Relaxed structures from a DFT study of the reaction N-H* + Sn(NMe2)4 → N-Sn(NMe2)3* + HNMe2 (first ligand exchange) on α-cristobalite SiO2(101) with 4.9 NH2 per nm²

They can include metastable forms and reference structures, such as a clean host or a free molecule. Learned potentials proposed many of the starting structures, and made any amorphous part.

A slab (C6H41N11O56Si32Sn), relaxed in r2SCAN+rVV10 with the first 40 atoms held:
147
Lattice="12.8567 0 0 -2.0524 12.6918 0 0 0 27.5" pbc="T T F"
H 7.08 2.814 6
H 3.353 5.987 6
H -0.375 9.16 6
H 8.755 12.333 6
H 1.73 0.184 6.474
H 10.859 3.357 6.474
H 7.132 6.53 6.474
H 3.405 9.703 6.474
O 5.86 1.102 7.332
O 2.133 4.275 7.332
O 11.262 7.448 7.332
O 7.535 10.621 7.332
Si 6.589 2.542 7.355
Si 2.862 5.715 7.355
Si -0.866 8.888 7.355
Si 8.264 12.061 7.355
Si 2.254 0.295 7.843
O 9.267 0.518 7.773
Si 11.383 3.467 7.843
O 5.539 3.691 7.773
Si 7.656 6.64 7.843
O 1.812 6.864 7.773
Si 3.929 9.813 7.843
O 10.941 10.037 7.773
O 0 2.816 7.898
O 9.129 5.989 7.898
O 5.402 9.162 7.898
O 1.675 12.335 7.898
Si 5.232 0.017 8.345
O 2.383 1.84 8.29
Si 1.505 3.19 8.345
O 11.512 5.013 8.29
Si 10.634 6.363 8.345
O 7.785 8.186 8.29
Si 6.907 9.536 8.345
O 4.058 11.358 8.29
O 7.806 2.577 8.414
O 4.078 5.75 8.414
O 0.351 8.923 8.414
O 9.481 12.096 8.414
Si 9.104 1.719 8.852
O 10.408 2.673 8.865
Si 5.377 4.892 8.852
O 6.681 5.846 8.866
Si 1.649 8.066 8.853
O 2.954 9.018 8.866
Si 10.778 11.238 8.853
O -0.773 12.192 8.865
O 5.265 0.648 9.826
O 1.545 3.82 9.826
O 10.652 7.008 9.819
O 6.934 10.186 9.817
O 8.903 1.157 10.354
O 5.178 4.326 10.353
O 1.446 7.511 10.36
O 10.577 10.676 10.356
Si 4.649 0.431 11.295
O 0.136 2.194 11.337
Si 0.929 3.603 11.296
O 9.285 5.368 11.349
Si 10.055 6.791 11.295
O 5.547 8.539 11.313
Si 6.321 9.962 11.285
O 1.808 11.71 11.338
O 3.634 1.645 11.615
O -0.083 4.821 11.61
O 9.027 7.987 11.638
O 5.295 11.161 11.625
Si 9.456 1.332 11.865
Si 5.73 4.507 11.863
Si 2 7.69 11.869
Si -1.731 10.856 11.868
O 10.928 0.69 12.007
O 7.205 3.873 12.009
O 3.476 7.055 12.004
O -0.261 10.209 12.015
O 9.567 2.887 12.3
O 5.834 6.063 12.291
O 2.101 9.24 12.319
O -1.617 12.411 12.3
O 5.841 0.457 12.387
Si 12.45 1.1 12.4
O 2.118 3.621 12.392
Si 8.73 4.27 12.4
O 11.271 6.831 12.356
Si 5.006 7.452 12.384
O 7.519 9.994 12.366
Si 1.26 10.624 12.407
Si 3.431 2.752 12.787
Si -0.3 5.931 12.776
Si 8.816 9.117 12.789
Si 5.097 12.278 12.79
O 8.453 0.548 12.869
O 4.731 3.72 12.869
O 1.007 6.894 12.88
O 10.12 10.077 12.875
N 5.265 8.111 13.937
N -0.174 1.758 13.957
N 8.97 4.916 13.968
N 1.488 11.292 13.962
H -0.317 2.756 14.088
H 8.791 5.909 14.098
H 5.071 9.102 14.069
H 1.317 12.289 14.076
N 3.191 1.983 14.29
N -0.57 5.181 14.278
H 3.095 5.781 14.324
N 8.543 8.365 14.298
N 4.852 11.521 14.299
H 11.294 4.944 14.365
H 7.555 8.228 14.5
H 2.223 1.892 14.58
H 3.878 11.412 14.564
H 4.917 7.589 14.728
H 11.268 8.296 14.662
H 12.345 1.25 14.761
H 8.599 4.398 14.752
H 1.127 10.788 14.76
H 0.081 8.743 14.993
H 3.79 2.218 15.065
H 2.57 8.171 15.11
H 9.024 8.73 15.105
H 5.416 11.807 15.083
H 2.674 4.459 15.418
C 3.008 5.498 15.383
C -0.901 8.611 15.459
H 4.013 5.535 15.829
H -1.237 9.593 15.82
Sn 0.133 5.927 16.044
N 2.103 6.347 16.136
C 2.497 7.743 16.123
H 11.172 3.489 16.183
H 9.977 7.082 16.526
N -0.809 7.674 16.572
H 3.485 7.849 16.596
H 1.791 8.339 16.704
C 11.441 3.633 17.232
C 10.752 7.477 17.205
N -0.204 4.415 17.35
H 10.383 8.435 17.596
H 11.591 2.638 17.673
H 10.574 4.083 17.747
H 10.843 6.792 18.051
C 0.205 4.605 18.727
H 1.122 5.197 18.771
H 0.41 3.635 19.197
H -0.559 5.108 19.343

A slab (C6H41N11O56Si32Sn), relaxed in r2SCAN+rVV10 with the first 40 atoms held:
147
Lattice="12.8567 0 0 -2.0524 12.6918 0 0 0 27.5" pbc="T T F"
H 7.08 2.814 6
H 3.353 5.987 6
H -0.375 9.16 6
H 8.755 12.333 6
H 1.73 0.184 6.474
H 10.859 3.357 6.474
H 7.132 6.53 6.474
H 3.405 9.703 6.474
O 5.86 1.102 7.332
O 2.133 4.275 7.332
O 11.262 7.448 7.332
O 7.535 10.621 7.332
Si 6.589 2.542 7.355
Si 2.862 5.715 7.355
Si -0.866 8.888 7.355
Si 8.264 12.061 7.355
Si 2.254 0.295 7.843
O 9.267 0.518 7.773
Si 11.383 3.467 7.843
O 5.539 3.691 7.773
Si 7.656 6.64 7.843
O 1.812 6.864 7.773
Si 3.929 9.813 7.843
O 10.941 10.037 7.773
O 0 2.816 7.898
O 9.129 5.989 7.898
O 5.402 9.162 7.898
O 1.675 12.335 7.898
Si 5.232 0.017 8.345
O 2.383 1.84 8.29
Si 1.505 3.19 8.345
O 11.512 5.013 8.29
Si 10.634 6.363 8.345
O 7.785 8.186 8.29
Si 6.907 9.536 8.345
O 4.058 11.358 8.29
O 7.806 2.577 8.414
O 4.078 5.75 8.414
O 0.351 8.923 8.414
O 9.481 12.096 8.414
Si 9.104 1.72 8.851
O 10.408 2.673 8.866
Si 5.377 4.893 8.854
O 6.682 5.846 8.865
Si 1.649 8.066 8.852
O 2.954 9.019 8.865
Si 10.779 11.238 8.852
O -0.774 12.192 8.865
O 5.276 0.65 9.823
O 1.534 3.822 9.827
O 10.656 7.003 9.822
O 6.933 10.177 9.822
O 8.9 1.152 10.351
O 5.18 4.338 10.36
O 1.444 7.507 10.354
O 10.58 10.673 10.355
Si 4.655 0.415 11.286
O 0.142 2.175 11.331
Si 0.926 3.59 11.298
O 9.288 5.355 11.343
Si 10.057 6.778 11.297
O 5.565 8.515 11.326
Si 6.326 9.944 11.293
O 1.821 11.691 11.315
O 3.631 1.622 11.603
O -0.096 4.791 11.643
O 9.025 7.972 11.641
O 5.295 11.137 11.639
Si 9.454 1.322 11.861
Si 5.729 4.505 11.874
Si 2.003 7.68 11.864
Si -1.724 10.845 11.866
O 10.927 0.678 11.998
O 7.206 3.872 12.013
O 3.474 7.034 11.99
O -0.252 10.202 12.009
O 9.566 2.876 12.299
O 5.823 6.053 12.334
O 2.11 9.23 12.312
O -1.616 12.398 12.307
O 5.843 0.443 12.381
Si 12.448 1.085 12.394
O 2.124 3.6 12.385
Si 8.733 4.262 12.4
O 11.266 6.816 12.366
Si 4.992 7.445 12.399
O 7.526 9.98 12.374
Si 1.272 10.614 12.395
Si 3.435 2.726 12.776
Si -0.298 5.928 12.788
Si 8.824 9.103 12.791
Si 5.098 12.267 12.793
O 8.455 0.537 12.866
O 4.733 3.694 12.866
O 1.007 6.887 12.866
O 10.131 10.06 12.871
N 5.198 8.138 13.946
N 1.505 11.296 13.941
N -0.187 1.745 13.956
N 8.981 4.904 13.967
H 5.053 9.142 14.031
H -0.352 2.74 14.079
H 8.806 5.897 14.102
H 1.34 12.294 14.051
N 3.193 1.944 14.273
N -0.533 5.214 14.314
N 8.569 8.357 14.306
N 4.853 11.527 14.309
H 11.348 4.927 14.423
H 2.22 1.852 14.548
H 2.471 4.858 14.501
H 7.587 8.228 14.538
H 3.88 11.416 14.573
H 12.303 1.236 14.747
H 4.762 7.674 14.731
H 11.463 8.537 14.718
H 1.153 10.797 14.745
H 8.613 4.383 14.75
H 0.348 8.695 14.948
H 3.913 5.733 15.001
H 3.767 2.218 15.055
H 9.075 8.721 15.099
H 5.416 11.823 15.091
C 2.981 5.28 15.367
C -0.614 8.729 15.469
H -0.766 9.75 15.848
H 3.275 4.454 16.038
N 2.15 6.27 16.015
Sn 0.157 5.968 16.083
H 11.092 3.305 16.488
N -0.607 7.787 16.579
H 10.119 7.535 16.71
H 3.686 7.417 16.866
H 0.654 2.836 17.051
H 10.38 4.819 17.082
C 2.778 6.877 17.17
C 11.118 4.045 17.309
C 11.002 7.795 17.32
N -0.428 4.632 17.522
H 2.104 7.599 17.635
H 10.827 8.796 17.737
C 0.562 3.613 17.831
H 3.085 6.144 17.936
H 1.545 4.067 17.971
H 10.786 3.529 18.219
H 11.056 7.093 18.154
H 0.294 3.104 18.765

A slab (C6H41N11O56Si32Sn), relaxed in r2SCAN+rVV10 with the first 40 atoms held:
147
Lattice="12.8567 0 0 -2.0524 12.6918 0 0 0 27.5" pbc="T T F"
H 7.08 2.814 6
H 3.353 5.987 6
H -0.375 9.16 6
H 8.755 12.333 6
H 1.73 0.184 6.474
H 10.859 3.357 6.474
H 7.132 6.53 6.474
H 3.405 9.703 6.474
O 5.86 1.102 7.332
O 2.133 4.275 7.332
O 11.262 7.448 7.332
O 7.535 10.621 7.332
Si 6.589 2.542 7.355
Si 2.862 5.715 7.355
Si -0.866 8.888 7.355
Si 8.264 12.061 7.355
Si 2.254 0.294 7.843
O 9.266 0.518 7.774
Si 11.383 3.467 7.843
O 5.539 3.691 7.774
Si 7.656 6.64 7.843
O 1.812 6.864 7.774
Si 3.929 9.813 7.843
O 10.942 10.037 7.774
O 0 2.816 7.898
O 9.129 5.989 7.898
O 5.402 9.162 7.898
O 1.675 12.335 7.898
Si 5.232 0.017 8.345
O 2.383 1.84 8.29
Si 1.505 3.19 8.345
O 11.512 5.013 8.29
Si 10.634 6.363 8.345
O 7.785 8.186 8.29
Si 6.907 9.536 8.345
O 4.058 11.358 8.29
O 7.806 2.577 8.414
O 4.078 5.75 8.414
O 0.351 8.923 8.414
O 9.48 12.096 8.414
Si 10.779 11.239 8.849
Si 9.103 1.719 8.851
O 10.408 2.674 8.866
Si 5.375 4.892 8.852
O 6.681 5.844 8.866
Si 1.648 8.065 8.854
O 2.953 9.017 8.865
O -0.774 12.194 8.864
O 5.268 0.655 9.823
O 1.54 3.824 9.826
O 10.652 7.014 9.814
O 6.947 10.154 9.835
O 8.903 1.15 10.35
O 10.583 10.673 10.347
O 5.166 4.329 10.352
O 1.444 7.506 10.359
Si 4.658 0.426 11.294
O 0.142 2.197 11.342
Si 0.935 3.605 11.299
O 9.29 5.376 11.346
Si 10.054 6.804 11.29
O 5.532 8.531 11.34
Si 6.331 9.939 11.309
O 1.82 11.702 11.318
O 3.639 1.631 11.632
O -0.083 4.816 11.627
O 9.035 8 11.638
O 5.323 11.159 11.628
Si 9.463 1.327 11.857
Si 5.73 4.504 11.859
Si 1.999 7.683 11.87
Si -1.72 10.854 11.855
O 10.935 0.685 11.994
O 7.209 3.868 11.973
O 3.466 7.028 12.009
O -0.249 10.206 12.003
O 9.578 2.886 12.279
O 5.834 6.055 12.301
O 11.276 6.854 12.343
O 2.113 9.235 12.311
O -1.602 12.41 12.284
O 5.851 0.443 12.384
Si 12.456 1.091 12.393
O 2.13 3.623 12.386
Si 8.73 4.262 12.377
Si 4.992 7.437 12.404
O 7.503 9.949 12.424
Si 1.274 10.62 12.392
Si 3.438 2.751 12.793
Si -0.31 5.941 12.776
Si 8.831 9.108 12.819
Si 5.111 12.273 12.792
O 8.463 0.553 12.869
O 4.744 3.71 12.872
O 0.994 6.907 12.886
O 10.128 10.083 12.853
N 1.506 11.292 13.943
N -0.178 1.734 13.962
N 8.952 4.887 13.955
N 5.213 8.084 13.966
H -0.359 2.724 14.101
H 8.703 5.861 14.097
H 5.044 9.078 14.096
H 1.324 12.285 14.065
N 3.19 2 14.303
H 11.254 4.925 14.313
N -0.619 5.214 14.283
N 8.616 8.425 14.349
N 4.864 11.527 14.303
H -0.657 8.678 14.415
H 2.829 5.846 14.451
H 2.219 1.886 14.575
H 3.897 11.442 14.593
H 12.325 1.205 14.747
H 8.617 4.332 14.731
H 4.843 7.566 14.75
H 7.684 8.216 14.675
H 1.159 10.777 14.74
H 9.363 8.14 14.965
H 3.767 2.265 15.085
H 5.472 11.753 15.074
H 2.417 8.227 15.296
H 11.073 9.685 15.318
H 2.251 4.51 15.445
C -0.94 8.992 15.423
C 2.67 5.518 15.488
H -0.105 9.565 15.862
H 3.653 5.448 15.978
Sn -0.194 6.156 16.042
N 11.538 7.853 16.244
N 1.807 6.405 16.253
C 2.313 7.764 16.292
H 10.566 3.631 16.61
H 3.305 7.775 16.766
H 1.662 8.398 16.898
H 9.982 5.25 17.051
H 0.08 3.028 17.226
C 10.649 4.441 17.358
N 12.003 4.935 17.527
C 11.188 8.264 17.595
H 10.297 8.904 17.568
C 0.059 3.88 17.93
H 1.073 4.274 18.02
H -0.87 8.843 18.089
H 10.97 7.395 18.216
H 10.273 4.042 18.309
H -0.236 3.482 18.909

A slab (C6H41N11O56Si32Sn), relaxed in r2SCAN+rVV10 with the first 40 atoms held:
147
Lattice="12.8567 0 0 -2.0524 12.6918 0 0 0 27.5" pbc="T T F"
H 7.08 2.814 6
H 3.353 5.987 6
H -0.375 9.16 6
H 8.755 12.333 6
H 1.73 0.184 6.474
H 10.859 3.357 6.474
H 7.132 6.53 6.474
H 3.405 9.703 6.474
O 5.86 1.102 7.332
O 2.133 4.275 7.332
O 11.262 7.448 7.332
O 7.535 10.621 7.332
Si 6.589 2.542 7.355
Si 2.862 5.715 7.355
Si -0.866 8.888 7.355
Si 8.264 12.061 7.355
Si 2.254 0.294 7.843
O 9.266 0.518 7.774
Si 11.383 3.467 7.843
O 5.539 3.691 7.774
Si 7.656 6.64 7.843
O 1.812 6.864 7.774
Si 3.929 9.813 7.843
O 10.942 10.037 7.774
O 0 2.816 7.898
O 9.129 5.989 7.898
O 5.402 9.162 7.898
O 1.675 12.335 7.898
Si 5.232 0.017 8.345
O 2.383 1.84 8.29
Si 1.505 3.19 8.345
O 11.512 5.013 8.29
Si 10.634 6.363 8.345
O 7.785 8.186 8.29
Si 6.907 9.536 8.345
O 4.058 11.358 8.29
O 7.806 2.577 8.414
O 4.078 5.75 8.414
O 0.351 8.923 8.414
O 9.48 12.096 8.414
Si 9.103 1.719 8.853
O 10.408 2.673 8.866
Si 5.377 4.893 8.853
O 6.681 5.846 8.866
Si 1.649 8.066 8.854
O 2.954 9.018 8.866
Si 10.777 11.238 8.852
O -0.774 12.191 8.866
O 5.277 0.659 9.82
O 1.544 3.822 9.825
O 10.649 7.009 9.82
O 6.937 10.178 9.821
O 8.902 1.151 10.353
O 5.178 4.333 10.358
O 1.452 7.509 10.361
O 10.567 10.673 10.352
Si 4.664 0.421 11.287
O 0.146 2.182 11.331
Si 0.933 3.595 11.295
O 9.296 5.351 11.342
Si 10.062 6.776 11.299
O 5.572 8.521 11.331
Si 6.339 9.947 11.295
O 1.839 11.691 11.303
O 3.636 1.621 11.619
O -0.084 4.804 11.623
O 5.305 11.139 11.64
O 9.025 7.96 11.664
Si 9.461 1.32 11.862
Si 5.735 4.499 11.869
Si 2.009 7.684 11.871
Si -1.721 10.848 11.857
O 10.934 0.678 11.994
O 7.213 3.866 12
O 3.485 7.048 12.008
O -0.245 10.209 11.968
O 9.572 2.873 12.301
O 5.835 6.049 12.321
O 2.107 9.235 12.321
O -1.61 12.4 12.296
O 5.854 0.446 12.379
Si 12.455 1.088 12.393
O 2.13 3.611 12.383
Si 8.738 4.258 12.398
O 11.282 6.824 12.354
Si 5.011 7.442 12.4
O 7.545 9.989 12.368
Si 1.271 10.624 12.382
Si 3.436 2.733 12.786
Si -0.292 5.925 12.782
Si 8.838 9.108 12.799
Si 5.105 12.267 12.794
O 8.464 0.533 12.87
O 4.74 3.697 12.868
O 1.021 6.881 12.879
O 10.15 10.057 12.874
N 1.478 11.321 13.924
N -0.174 1.743 13.952
N 8.985 4.901 13.959
N 5.254 8.114 13.951
H 1.307 12.32 14.022
H -0.331 2.738 14.086
H 8.808 5.89 14.112
H 5.066 9.107 14.075
H -0.35 8.779 14.248
N 3.18 1.967 14.288
N -0.54 5.192 14.291
N 8.58 8.378 14.326
N 4.85 11.523 14.308
H 11.356 4.862 14.401
H 2.526 5.11 14.463
H 7.593 8.207 14.509
H 2.205 1.909 14.567
H 3.874 11.425 14.568
H 12.336 1.23 14.749
H 1.105 10.829 14.723
H 8.696 4.365 14.764
H 4.92 7.598 14.752
H 3.762 2.227 15.069
H 11.166 8.082 15.143
H 8.998 8.835 15.123
H 5.41 11.817 15.093
H 1.939 8.67 15.219
C -0.753 8.629 15.26
C 2.956 5.296 15.449
H 3.384 6.314 15.445
H 3.789 4.596 15.586
H -0.993 9.621 15.673
Sn 0.132 5.878 16.074
N 0.156 7.922 16.144
C 1.454 8.564 16.204
N 1.967 5.11 16.497
H 10.083 6.369 16.51
H 1.355 9.573 16.634
H 2.132 8.008 16.855
N 11.568 5.116 17.315
C 10.395 5.959 17.475
C 2.542 5.323 17.812
H 9.561 5.358 17.861
H 3.062 6.291 17.911
H 3.286 4.542 18.022
H 10.544 6.802 18.169
H -0.046 3.818 18.392
C 11.948 4.467 18.552
H 1.781 5.272 18.591
H 11.121 3.836 18.905
H -0.669 5.168 19.371
